Relaxed crystal structures

GeP3 (R-3m), relaxed in r2SCAN+D4:
{"group": "R-3m", "cell": {"a": 7.04, "c": 9.922}, "sites": [["Ge", "6c", 0, 0, 0.2639], ["P", "18h", 0.5077, 0.4923, 0.2794]]}

NbSi2P4 (R3m), relaxed in r2SCAN+D4:
{"group": "R3m", "cell": {"a": 3.516, "c": 37.924}, "sites": [["Nb", "3a", 0, 0, 0], ["P", "3a", 0, 0, 0.3724], ["P", "3a", 0, 0, 0.2943], ["Si", "3a", 0, 0, 0.4315], ["Si", "3a", 0, 0, 0.2352], ["P", "3a", 0, 0, 0.1241], ["P", "3a", 0, 0, 0.8759]]}

TaSi2P4 (R3m), relaxed in r2SCAN+D4:
{"group": "R3m", "cell": {"a": 3.514, "c": 37.873}, "sites": [["Ta", "3a", 0, 0, 0], ["P", "3a", 0, 0, 0.372], ["P", "3a", 0, 0, 0.2946], ["Si", "3a", 0, 0, 0.4313], ["Si", "3a", 0, 0, 0.2354], ["P", "3a", 0, 0, 0.124], ["P", "3a", 0, 0, 0.876]]}

NbSi2P4 (R3m), relaxed in optB86b-vdW:
{"group": "R3m", "cell": {"a": 3.511, "c": 37.66}, "sites": [["Nb", "3a", 0, 0, 0], ["P", "3a", 0, 0, 0.3729], ["P", "3a", 0, 0, 0.2938], ["Si", "3a", 0, 0, 0.4329], ["Si", "3a", 0, 0, 0.2339], ["P", "3a", 0, 0, 0.1264], ["P", "3a", 0, 0, 0.8736]]}

Nb2Si2P5 (R3m), relaxed in r2SCAN+D4:
{"group": "R3m", "cell": {"a": 3.462, "c": 48.072}, "sites": [["Nb", "3a", 0, 0, 0.0329], ["Nb", "3a", 0, 0, 0.966], ["P", "3a", 0, 0, 0.3328], ["P", "3a", 0, 0, 0.3976], ["P", "3a", 0, 0, 0.2679], ["Si", "3a", 0, 0, 0.4442], ["Si", "3a", 0, 0, 0.2214], ["P", "3a", 0, 0, 0.1318], ["P", "3a", 0, 0, 0.867]]}

ZrNbSi2P5 (R3m), relaxed in r2SCAN+D4:
{"group": "R3m", "cell": {"a": 3.54, "c": 47.954}, "sites": [["Zr", "3a", 0, 0, 0.0329], ["Nb", "3a", 0, 0, 0.9641], ["P", "3a", 0, 0, 0.3292], ["P", "3a", 0, 0, 0.3987], ["P", "3a", 0, 0, 0.2666], ["Si", "3a", 0, 0, 0.4452], ["Si", "3a", 0, 0, 0.2199], ["P", "3a", 0, 0, 0.1323], ["P", "3a", 0, 0, 0.8662]]}

Mo2Si2P5 (R3m), relaxed in r2SCAN+D4:
{"group": "R3m", "cell": {"a": 3.394, "c": 47.39}, "sites": [["Mo", "3a", 0, 0, 0.0323], ["Mo", "3a", 0, 0, 0.9677], ["P", "3a", 0, 0, 0.3333], ["P", "3a", 0, 0, 0.3958], ["P", "3a", 0, 0, 0.2709], ["Si", "3a", 0, 0, 0.4431], ["Si", "3a", 0, 0, 0.2236], ["P", "3a", 0, 0, 0.1316], ["P", "3a", 0, 0, 0.8684]]}

TaGe2P4 (R3m), relaxed in r2SCAN+D4:
{"group": "R3m", "cell": {"a": 3.584, "c": 38.113}, "sites": [["Ta", "3a", 0, 0, 0], ["P", "3a", 0, 0, 0.3707], ["P", "3a", 0, 0, 0.296], ["Ge", "3a", 0, 0, 0.4318], ["Ge", "3a", 0, 0, 0.2349], ["P", "3a", 0, 0, 0.126], ["P", "3a", 0, 0, 0.874]]}

NbMoSi4P8 (Pm), relaxed in r2SCAN+D4:
{"group": "Pm", "cell": {"a": 6.027, "b": 3.478, "c": 12.75, "beta": 99.06}, "sites": [["Nb", "1a", 0, 0, 0], ["Mo", "1b", 0.5056, 0.5, 0.0001], ["P", "1a", 0.3806, 0, 0.1132], ["P", "1a", 0.3053, 0, 0.8868], ["Si", "1a", 0.4358, 0, 0.2921], ["Si", "1a", 0.2413, 0, 0.708], ["P", "1a", 0.1289, 0, 0.3717], ["P", "1a", 0.8813, 0, 0.6284], ["P", "1b", 0.8686, 0.5, 0.1163], ["P", "1b", 0.791, 0.5, 0.8838], ["Si", "1b", 0.9338, 0.5, 0.2938], ["Si", "1b", 0.7381, 0.5, 0.7063], ["P", "1b", 0.627, 0.5, 0.3728], ["P", "1b", 0.3786, 0.5, 0.6272]]}

Ta2Si2P5 (R3m), relaxed in r2SCAN+rVV10:
{"group": "R3m", "cell": {"a": 3.45, "c": 48.077}, "sites": [["Ta", "3a", 0, 0, 0.0334], ["Ta", "3a", 0, 0, 0.9664], ["P", "3a", 0, 0, 0.3332], ["P", "3a", 0, 0, 0.3979], ["P", "3a", 0, 0, 0.2685], ["Si", "3a", 0, 0, 0.4446], ["Si", "3a", 0, 0, 0.2219], ["P", "3a", 0, 0, 0.1324], ["P", "3a", 0, 0, 0.8674]]}

NbSi2AsP3 (R3m), relaxed in r2SCAN+rVV10:
{"group": "R3m", "cell": {"a": 3.574, "c": 37.922}, "sites": [["Nb", "3a", 0, 0, 0], ["P", "3a", 0, 0, 0.3719], ["P", "3a", 0, 0, 0.2948], ["Si", "3a", 0, 0, 0.4304], ["Si", "3a", 0, 0, 0.2362], ["As", "3a", 0, 0, 0.7926], ["P", "3a", 0, 0, 0.5443]]}

NbGeSiP4 (R3m), relaxed in r2SCAN+D4:
{"group": "R3m", "cell": {"a": 3.561, "c": 37.755}, "sites": [["Nb", "3a", 0, 0, 0], ["P", "3a", 0, 0, 0.3717], ["P", "3a", 0, 0, 0.2945], ["Ge", "3a", 0, 0, 0.4326], ["Si", "3a", 0, 0, 0.2357], ["P", "3a", 0, 0, 0.7938], ["P", "3a", 0, 0, 0.5437]]}

TaNbSi4P8 (Pm), relaxed in r2SCAN+D4:
{"group": "Pm", "cell": {"a": 6.102, "b": 3.523, "c": 12.718, "beta": 99.21}, "sites": [["Nb", "1a", 0, 0, 0], ["Ta", "1b", 0.5056, 0.5, 0], ["P", "1a", 0.3762, 0, 0.1161], ["P", "1a", 0.2987, 0, 0.8839], ["Si", "1a", 0.4339, 0, 0.2931], ["Si", "1a", 0.2383, 0, 0.7068], ["P", "1a", 0.7923, 0, 0.3722], ["P", "1a", 0.544, 0, 0.6279], ["P", "1b", 0.8742, 0.5, 0.1185], ["P", "1b", 0.7953, 0.5, 0.8816], ["Si", "1b", 0.9336, 0.5, 0.2949], ["Si", "1b", 0.7368, 0.5, 0.7051], ["P", "1b", 0.2936, 0.5, 0.3708], ["P", "1b", 0.0462, 0.5, 0.6292]]}

TaSi2P4 (R3m), relaxed in optB86b-vdW:
{"group": "R3m", "cell": {"a": 3.524, "c": 37.391}, "sites": [["Ta", "3a", 0, 0, 0], ["Si", "3a", 0, 0, 0.2342], ["Si", "3a", 0, 0, 0.4325], ["P", "3a", 0, 0, 0.2939], ["P", "3a", 0, 0, 0.3728], ["P", "3a", 0, 0, 0.5408], ["P", "3a", 0, 0, 0.7926]]}

TaSi2P4 (P63/mmc), relaxed in r2SCAN+D4:
{"group": "P6_3/mmc", "cell": {"a": 3.521, "c": 25.097}, "sites": [["Ta", "2b", 0, 0, 0.25], ["P", "4f", "1/3", "2/3", 0.3083], ["Si", "4f", "1/3", "2/3", 0.3968], ["P", "4f", "1/3", "2/3", 0.9355]]}

TaSi2P4 (P-3m1), relaxed in r2SCAN+D4:
{"group": "P-3m1", "cell": {"a": 3.516, "c": 12.542}, "sites": [["Ta", "1a", 0, 0, 0], ["P", "2d", "1/3", "2/3", 0.1174], ["Si", "2d", "1/3", "2/3", 0.294], ["P", "2d", "1/3", "2/3", 0.6285]]}
